Relaxed structures: amorphous Si62Ge17Zr12Ti9 oxide

A learned potential made each cell by melting and quenching, and DFT then relaxed it at 0 K.

A cell of the glass, with its volume free (Ge6O68Si21Ti3Zr4), relaxed in r2SCAN+rVV10:
102
Lattice="11.3893 0 0 0 11.3893 0 0 0 11.3893" pbc="T T T"
Ge 7.911 10.585 0.212
O 10.852 6.75 0.305
Si 3.681 4.852 0.548
O 7.774 0.867 0.699
O 4.529 8.694 0.819
Zr 10.749 0.945 0.883
O 0.959 9.613 0.938
O 5.513 2.07 1.283
O 10.412 2.832 1.339
O 5.111 4.931 1.329
O 7.154 9.407 1.283
Si 9.301 3.979 1.357
O 2.506 4.585 1.626
Si 7.057 1.91 1.745
O 7.871 3.307 1.699
Si 5.783 8.74 1.867
O 0.958 0.759 2.096
O 10.049 8.499 2.072
O 9.716 5.227 2.294
O 6.084 7.206 2.257
O 9.765 11.133 2.279
Ge 1.354 10.497 2.416
Ti 10.76 6.729 2.494
Si 5.349 5.825 2.663
O 1.18 6.565 2.653
O 2.96 10.075 2.82
Si 2.323 5.453 2.997
Si 10.097 9.812 3.129
O 5.418 9.517 3.224
O 7.043 1.385 3.263
O 3.843 6.047 3.32
O 6.451 5.047 3.527
O 0.267 9.831 3.633
Si 4.105 10.104 3.939
O 1.749 4.515 4.174
O 10.381 6.975 4.227
O 4.394 0.222 4.433
O 9.099 9.679 4.402
O 9.201 2.254 4.537
Si 7.614 1.882 4.675
Ge 7.148 4.858 5.097
O 3.684 9.224 5.244
O 6.856 3.16 5.331
O 8.832 5.193 5.404
O 10.899 0.513 5.555
Si 1.582 3.727 5.582
Si 9.807 6.472 5.647
Si 10.298 1.996 5.702
O 2.722 2.611 5.713
O 0.057 3.116 5.666
O 7.411 0.693 5.751
O 1.964 7.245 5.877
Zr 3.531 0.875 6.045
O 6.23 5.944 6.068
Ge 9.5 9.353 6.074
O 1.918 11.214 6.068
O 9.01 7.707 6.339
Si 3.037 8.345 6.421
O 11.212 9.48 6.425
O 11.045 6.07 6.588
Si 0.416 10.99 6.577
O 1.839 4.759 6.795
Si 1.224 6.237 6.947
O 9.367 1.821 7.12
Si 8.206 0.585 7.163
O 4.229 7.567 7.196
O 8.781 10.463 7.232
O 4.694 0.342 7.562
Ti 5.75 6.734 7.584
O 2.293 9.172 7.629
O 7.074 7.928 8.046
O 0.215 0.086 8.106
O 5.531 2.769 8.069
O 7.946 4.009 8.259
O 7.223 0.831 8.41
O 1.548 6.805 8.429
Si 5.632 1.195 8.528
O 0.179 2.896 8.55
O 5.65 5.314 8.694
Si 6.438 3.915 8.811
Si 1.799 8.337 8.95
Zr 9.731 3.576 9.088
Ge 0.042 1.319 9.325
O 10.328 5.5 9.265
O 0.413 8.816 9.61
Ti 7.198 8.232 9.772
O 3.002 8.481 10.029
O 5.093 1.091 10.067
O 9.835 1.8 10.136
O 7.205 10.011 10.094
O 5.55 7.577 10.16
O 6.525 3.454 10.384
O 8.735 7.365 10.472
Si 9.78 6.099 10.643
O 0.769 0.756 10.778
O 3.755 3.579 10.931
Si 4.119 7.767 10.929
Ge 5.163 2.546 11.038
O 9.169 4.649 11.216
O 9.632 10.451 11.215
O 3.487 6.31 11.263
Zr 10.892 8.847 11.35

A cell of the glass, with its volume free (Ge6O68Si21Ti3Zr4), relaxed in r2SCAN+rVV10:
102
Lattice="11.5405 0 0 0 11.5405 0 0 0 11.5405" pbc="T T T"
Ge 0.065 11.403 0.031
Si 7.271 3.049 0.241
O 10.323 1.023 0.31
O 11.465 3.614 0.831
O 9.35 8.126 0.838
O 5.191 9.65 0.862
O 4.206 5.546 1.018
O 6.579 6.563 1.18
O 0.503 8.302 1.245
Si 3.371 4.145 1.324
O 0.803 10.923 1.51
O 8.119 10.929 1.581
O 7.01 3.289 1.832
Ti 8.123 7.417 1.913
O 2.841 9.317 1.867
O 1.98 4.571 2.038
Si 5.234 6.291 2.065
Si 1.256 9.458 2.066
O 4.337 3.213 2.246
Si 4.395 9.201 2.211
Si 0.555 3.803 2.302
O 4.667 7.661 2.645
Si 5.802 3.616 2.854
O 7.474 8.815 2.899
O 0.97 2.399 2.981
Si 8.161 10.342 3.069
O 5.65 5.222 3.196
O 11.023 4.513 3.31
O 8.999 6.7 3.288
O 4.882 10.194 3.368
O 0.962 9.448 3.669
O 9.566 9.876 3.774
O 7.43 11.334 4.112
O 6.162 2.903 4.226
O 0.364 0.401 4.462
Si 0.807 1.949 4.539
O 8.729 3.686 4.6
O 2.798 11.183 4.583
Si 10.307 4.037 4.723
Zr 9.262 8.134 4.684
Si 1.27 10.65 4.714
Si 4.262 10.558 4.821
O 11.068 2.696 5.189
Si 7.339 3.206 5.329
O 2.125 2.279 5.401
O 5.286 0.038 5.549
Si 6.915 0.254 5.584
O 3.962 9.181 5.609
O 7.653 8.362 5.791
O 10.617 5.135 5.858
O 7.477 1.714 5.977
O 10.544 7.685 6.126
O 0.937 10.158 6.208
O 6.876 4.384 6.306
O 4.759 6.757 6.361
O 7.48 10.804 6.747
Ti 3.037 3.029 6.843
Si 4.391 8.227 6.845
O 3.072 4.749 6.915
O 4.757 2.916 7.028
Si 10.57 6.299 6.971
Si 7.18 9.252 7.054
Zr 5.234 5.03 7.248
O 5.67 8.983 7.501
Si 0.502 10.767 7.623
O 0.716 0.86 7.767
O 9.181 6.081 7.78
O 10.484 10.437 7.904
O 3.233 8.238 7.99
O 0.233 6.212 8.057
O 8.108 8.808 8.344
O 6.586 6.242 8.517
O 1.471 10.11 8.709
O 2.408 2.715 8.821
Ge 8.278 7.036 8.902
Si 2.42 8.915 9.202
Ge 0.934 1.746 9.259
O 4.502 4.872 9.287
Ge 9.664 9.783 9.288
Si 0.74 6.331 9.585
O 9.954 8.082 9.611
O 11.129 2.779 9.706
Ge 3.071 4.077 9.846
O 1.763 5.159 9.909
O 1.429 7.795 9.855
O 8.662 10.978 10.013
O 5.983 10.183 10.15
O 3.355 9.609 10.328
Zr 6.042 5.976 10.513
O 1.292 0.712 10.617
O 7.946 6.661 10.561
O 4.974 7.66 10.673
O 11.195 6.291 10.806
Si 4.863 9.244 10.813
O 10.993 9.953 10.755
O 6.35 4.084 11.011
Ge 10.418 2.707 11.341
Zr 7.252 11.184 11.338
O 6.875 1.536 11.375
O 3.165 3.386 11.441
O 8.832 3.362 11.409
Ti 10.866 7.989 11.403

A cell of the glass, with its volume free (Ge5O66Si21Ti3Zr4), relaxed in r2SCAN+rVV10:
99
Lattice="11.439 0 0 0 11.439 0 0 0 11.439" pbc="T T T"
O 9.511 2.899 0.074
O 2.907 7.983 0.054
O 8.437 0.51 0.231
O 0.527 0.823 0.206
Si 5.231 2.074 0.205
O 6.78 2.557 0.198
O 9.973 9.786 0.334
Zr 10.904 5.358 0.358
O 2.926 10.821 0.376
O 4.349 3.278 0.791
O 0.839 6.663 0.822
O 5.352 8.285 0.892
O 5.077 0.75 1.119
Ti 7.178 8.309 1.069
O 3.353 5.678 1.184
Si 2.364 6.976 1.205
Si 9.03 10.787 1.181
O 7.783 9.887 1.718
Si 3.761 11.396 1.654
Si 4.281 4.514 1.813
O 5.802 4.994 2.142
O 10.335 5.006 2.155
O 7.532 6.996 2.243
O 9.898 0.001 2.379
O 2.828 0.974 2.501
O 4.258 10.17 2.572
O 2.549 7.673 2.667
O 3.576 3.946 3.147
Si 6.623 5.981 3.131
O 0.705 3.342 3.301
Si 10.994 4.436 3.511
Zr 4.132 8.453 3.485
Zr 2.441 2.478 3.675
O 5.447 6.869 3.892
Si 9.744 0.147 3.975
O 8.629 1.29 4.234
O 7.604 5.219 4.159
O 9.786 3.73 4.301
O 0.077 5.697 4.411
O 9.203 10.157 4.547
O 11.218 0.452 4.657
O 6.157 1.616 5.158
Si 8.659 4.495 5.162
O 3.866 9.164 5.266
O 3.356 2.204 5.412
O 5.281 4.338 5.419
Si 7.744 1.738 5.52
O 10.481 7.879 5.487
Si 10.878 6.336 5.76
Ge 4.958 2.677 5.885
O 3.37 6.468 5.857
O 1.948 10.805 5.866
O 7.957 3.294 5.979
Ti 5.193 6.046 5.953
Ge 9.705 9.333 5.99
O 9.492 5.537 6.112
O 6.823 7.041 6.103
Si 0.466 11.422 6.072
Si 3.024 9.765 6.507
O 8.238 0.758 6.699
O 10.899 10.35 6.772
O 0.577 6.255 6.921
O 0.685 1.292 6.986
Ge 2.21 6.862 7.121
O 8.322 9.151 7.057
O 2.159 8.604 7.247
Si 7.273 7.887 7.382
O 5.226 2.497 7.607
O 4.07 10.425 7.57
O 5.18 5.815 7.74
O 5.932 8.584 7.958
O 2.493 2.758 8.318
Si 1.304 1.664 8.435
O 8.043 6.981 8.49
Zr 8.189 0.179 8.555
Si 5.217 9.887 8.601
O 2.756 6.245 8.665
Ge 4.136 2.786 8.929
O 6.378 10.953 8.902
Si 4.28 5.819 9.075
O 1.965 0.396 9.22
O 0.029 2.241 9.257
O 9.81 10.781 9.351
O 8.148 1.887 9.493
O 10.134 8.187 9.634
O 4.317 4.335 9.694
Si 8.859 7.199 9.864
O 4.532 9.418 9.994
O 4.614 1.68 10.185
O 4.889 6.814 10.188
Si 10.518 9.639 10.242
O 0.697 9.708 10.33
O 9.432 5.863 10.539
Ge 1.579 11.135 10.787
O 7.837 7.973 10.89
Ti 11.227 2.354 11.03
Si 4.417 8.147 10.975
Si 8.2 2.02 11.1
O 0.673 3.83 11.437

A cell of the glass, with its volume free (Ge6O66Si20Ti3Zr4), relaxed in r2SCAN+rVV10:
99
Lattice="11.7291 0 0 0 11.7291 0 0 0 11.7291" pbc="T T T"
Si 2.71 5.707 0.109
O 1.163 6.356 0.323
O 2.66 4.161 0.565
O 6.435 10.335 0.74
Si 8.045 10.414 0.79
O 8.624 8.909 0.894
O 3.711 6.58 1.004
Si 0.242 10.192 1.019
Ge 6.678 4.451 1.059
O 7.272 6.078 1.078
Si 4.947 9.893 1.144
O 0.263 2.801 1.247
O 10.579 6.314 1.298
O 1.7 10.85 1.278
O 10.924 11.404 1.323
O 8.046 3.436 1.43
Zr 8.761 7.161 1.78
O 4.212 11.187 1.771
O 11.666 8.89 1.929
O 2.611 1.586 2.012
Ti 1.848 3.277 1.961
O 8.466 11.222 2.145
O 5.395 4.146 2.175
O 4.93 8.629 2.181
Si 2.734 11.708 2.182
Si 3.91 7.388 2.41
Si 9.9 0.168 2.476
Zr 0.685 7.108 2.508
O 9.678 1.755 2.559
O 1.192 5.061 2.627
Si 8.838 3.098 2.802
O 2.462 7.863 2.916
O 9.895 4.294 3.116
Si 4.773 4.724 3.529
O 4.497 6.308 3.461
O 3.412 3.801 3.692
O 8.684 7.135 3.683
O 2.478 11.333 3.75
Ti 11.53 4.504 3.944
O 10.532 11.469 3.892
O 1.035 2.989 3.983
O 7.799 2.984 4.035
O 11.337 6.51 4.03
Si 2.414 3.166 4.834
O 5.73 4.493 4.771
Si 2.328 0.169 5.237
Si 7.138 3.844 5.244
O 2.852 1.709 5.328
Zr 9.598 6.211 5.262
Si 10.815 11.55 5.458
O 10.932 4.63 5.574
O 0.722 0.036 5.712
O 8.093 5.016 5.756
O 2.277 4.235 6.024
O 10.245 10.182 6.1
O 10.092 1.074 6.209
O 6.688 2.824 6.403
O 3.003 11.094 6.448
O 10.077 7.468 6.662
Ge 10.86 8.919 7.141
O 0.863 9.125 7.071
O 4.461 4.042 7.426
Si 2.93 4.566 7.481
Si 5.599 2.884 7.574
O 4.879 1.428 7.663
O 2.806 6.159 7.758
Zr 1.53 10.854 7.811
Ge 10.486 1.195 7.92
O 11.582 2.559 8.091
O 11.493 11.577 8.368
O 2.221 1.211 8.514
O 2.083 3.819 8.637
O 9.009 1.193 8.854
Si 1.257 2.461 8.92
O 6.413 3.156 8.938
O 10.508 9.067 8.863
Ti 4.073 0.647 9.045
O 4.021 8.119 9.025
Si 2.801 7.04 9.121
O 5.218 10.907 9.327
O 2.734 10.66 9.438
O 1.449 7.87 9.462
Ge 4.129 9.648 9.856
Ge 11.613 8.444 10.038
O 4.637 1.794 10.332
O 3.07 5.948 10.297
Si 6.042 2.646 10.42
O 0.861 2.334 10.487
O 10.803 6.975 10.536
Ge 8.772 1.056 10.584
O 7.219 1.707 11.004
O 11.129 4.432 11.138
O 0.175 9.711 11.188
O 8.672 11.159 11.206
O 10.059 1.993 11.311
O 5.92 3.99 11.307
Si 11.41 2.847 11.466
Si 11.326 5.934 11.636
O 4.159 9.339 11.56

A cell of the glass, with its volume free (Ge6O68Si21Ti3Zr4), relaxed in r2SCAN+rVV10:
102
Lattice="11.4553 0 0 0 11.4553 0 0 0 11.4553" pbc="T T T"
Si 5.383 8.261 0.014
O 5.858 9.819 0.044
O 9.702 1.415 0.125
O 3.193 3.013 0.71
O 7.286 0.576 0.754
Si 3.103 4.64 0.806
O 1.662 0.682 0.879
O 1.868 8.683 1.021
O 0.217 2.86 1.081
Si 6.89 10.477 1.119
O 8.132 9.493 1.175
O 1.635 5.056 1.322
O 10.457 5.119 1.334
O 4.154 0.66 1.403
Zr 9.088 6.471 1.393
Si 2.837 1.626 1.461
O 5.1 7.801 1.534
Si 0.294 4.305 1.82
O 4.198 5.299 1.817
O 10.598 10.171 1.775
O 7.585 5.464 2.35
Si 4.415 6.741 2.546
O 6.054 10.703 2.53
Si 2.324 8.754 2.558
Si 4.489 11.128 2.636
O 10.04 7.505 2.762
O 3.427 9.946 2.807
O 2.527 1.982 3.024
O 2.981 7.346 2.993
Ge 10.818 9.029 3.006
O 0.344 4.089 3.417
O 7.026 3.016 3.538
O 1.035 8.99 3.518
Si 7.695 4.5 3.66
O 5.306 6.71 3.862
O 4.541 0.655 3.953
O 9.285 4.346 3.954
O 8.214 10.739 4.068
Zr 7.205 1.085 4.168
Si 3.183 1.478 4.413
O 7.597 7.971 4.527
Si 10.747 4.5 4.583
O 10.231 8.999 4.841
Si 6.493 6.828 4.936
O 8.873 1.72 5.005
O 7.143 5.347 4.97
O 11.097 6.037 4.959
O 2.234 0.394 5.146
Ge 8.413 9.398 5.107
O 3.52 2.687 5.441
Ge 10.989 7.546 5.746
O 6.33 0.793 5.857
O 10.9 3.512 5.864
O 11.213 0.494 6.081
O 1.172 7.9 6.147
Ti 10.088 1.908 6.239
O 5.869 7.314 6.332
Si 1.311 0.37 6.484
O 8.151 9.819 6.783
O 9.68 7.457 6.871
O 3.775 8.81 7.05
Ge 3.272 2.446 7.183
Ge 2.048 8.818 7.348
O 1.529 10.472 7.311
Si 5.999 1.166 7.383
O 1.708 1.691 7.38
Si 5.067 7.95 7.568
O 4.415 1.224 7.672
O 6.673 2.626 7.692
O 9.208 1.746 7.845
O 3.517 3.891 8.091
O 6.672 0.095 8.379
O 4.455 6.693 8.406
O 6.106 8.882 8.43
Si 8.053 2.649 8.53
Ti 7.569 9.985 8.486
O 8.65 4.149 8.585
Ge 9.318 7.325 8.566
O 7.692 6.639 8.674
O 1.594 8.173 8.893
Ti 4.255 5.117 9.214
O 10.376 6.065 9.197
O 9.146 8.93 9.205
Si 9.559 4.783 9.762
O 5.973 4.888 9.783
Si 7.083 6.027 10.045
O 7.736 2.159 10.051
O 0.503 1.491 10.231
O 2.57 10.973 10.18
O 8.501 10.987 10.191
O 10.522 3.664 10.342
O 4.055 8.248 10.585
Zr 2.24 9.042 10.56
Si 1.239 0.174 10.84
O 3.323 5.218 10.757
O 8.404 5.363 10.841
O 0.248 10.325 10.782
Si 8.268 0.95 10.962
O 6.567 7.234 10.988
Si 10.962 2.36 11.181
O 9.849 7.715 11.439
Zr 9.791 9.625 11.364

A cell of the glass, with its volume free (Ge5O66Si21Ti3Zr4), relaxed in r2SCAN+rVV10:
99
Lattice="11.6656 0 0 0 11.6656 0 0 0 11.6656" pbc="T T T"
O 10.988 2.552 0.024
O 8.326 2.781 0.132
O 7.829 8.943 0.545
O 3.028 8.795 0.565
O 0.679 10.107 0.716
O 11.579 5.818 0.828
O 4.461 3.61 0.916
O 1.54 1.543 0.975
O 6.747 4.89 0.986
O 4.232 6.064 1.236
O 4.04 0.66 1.261
Si 7.733 3.639 1.371
O 7.318 11.374 1.381
Si 5.24 4.831 1.641
Si 8.261 10.099 1.621
O 9.844 10.453 1.55
O 11.024 8.124 1.847
Si 11.254 9.723 1.848
Zr 5.886 0.915 1.963
Si 2.705 1.158 2.016
O 6.807 2.619 2.195
Si 0.018 6.705 2.173
Zr 3.803 7.945 2.167
O 8.984 4.185 2.265
O 5.736 8.172 2.522
O 8.16 6.869 2.566
O 1.58 6.9 2.701
O 2.097 0.085 3.017
O 3.122 2.37 3.04
O 7.968 9.435 3.089
Ge 9.142 5.597 3.248
Si 7.193 8.02 3.193
O 5.436 4.859 3.257
O 2.834 9.287 3.337
O 0.186 10.05 3.305
O 10.842 5.986 3.365
Si 1.716 10.381 3.735
O 5.562 0.496 3.804
O 2.225 4.617 3.834
Ge 2.278 6.289 4.244
O 3.864 7.032 4.287
Si 2.737 3.178 4.367
Ge 5.632 4.138 4.808
O 6.981 7.55 4.78
O 6.866 2.932 4.947
O 8.565 5.361 4.879
O 5.613 9.872 5.039
Si 5.458 11.47 5.248
O 1.593 2.529 5.308
O 4.084 3.438 5.3
O 1.645 10.602 5.331
Si 7.517 6.266 5.7
O 1.43 6.689 5.686
O 3.988 0.091 5.873
O 6.093 5.465 5.92
Zr 4.914 8.271 5.855
O 6.597 0.412 6.247
Si 2.819 10.765 6.422
Ge 6.933 2.108 6.513
O 3.467 9.287 6.686
Ti 1.038 2.834 7.022
O 8.558 2.363 7.055
O 3.325 5.37 7.116
Si 1.786 5.918 7.09
O 8.188 6.79 7.061
O 0.79 4.617 7.18
O 6.206 8.344 7.36
O 11.167 1.91 7.48
O 5.699 2.893 7.463
O 8.847 9.273 7.727
O 2.17 11.509 7.697
Ti 4.096 3.756 7.806
O 2.623 2.7 7.879
Si 7.705 8.106 7.926
Si 9.656 1.723 8.064
O 1.579 7.059 8.209
O 9.25 0.17 8.27
Si 9.708 10.334 8.646
O 11.336 10.334 8.577
Ti 1.125 11.306 9.136
O 9.534 2.487 9.476
O 4.343 4.137 9.517
O 7.615 7.786 9.521
Si 1.36 6.894 9.804
O 0.06 5.93 9.896
O 0.787 1.17 10.049
O 9.335 9.962 10.188
O 2.214 10.472 10.294
O 2.653 6.288 10.517
O 0.972 8.252 10.582
Ge 8.639 8.464 10.761
Si 9.665 3.098 10.944
O 9.694 4.711 10.912
O 1.719 3.493 10.952
Si 10.686 5.946 11.117
Zr 3.341 4.558 11.153
O 9.827 7.294 11.179
Si 0.859 2.177 11.327
Si 1.776 9.391 11.413
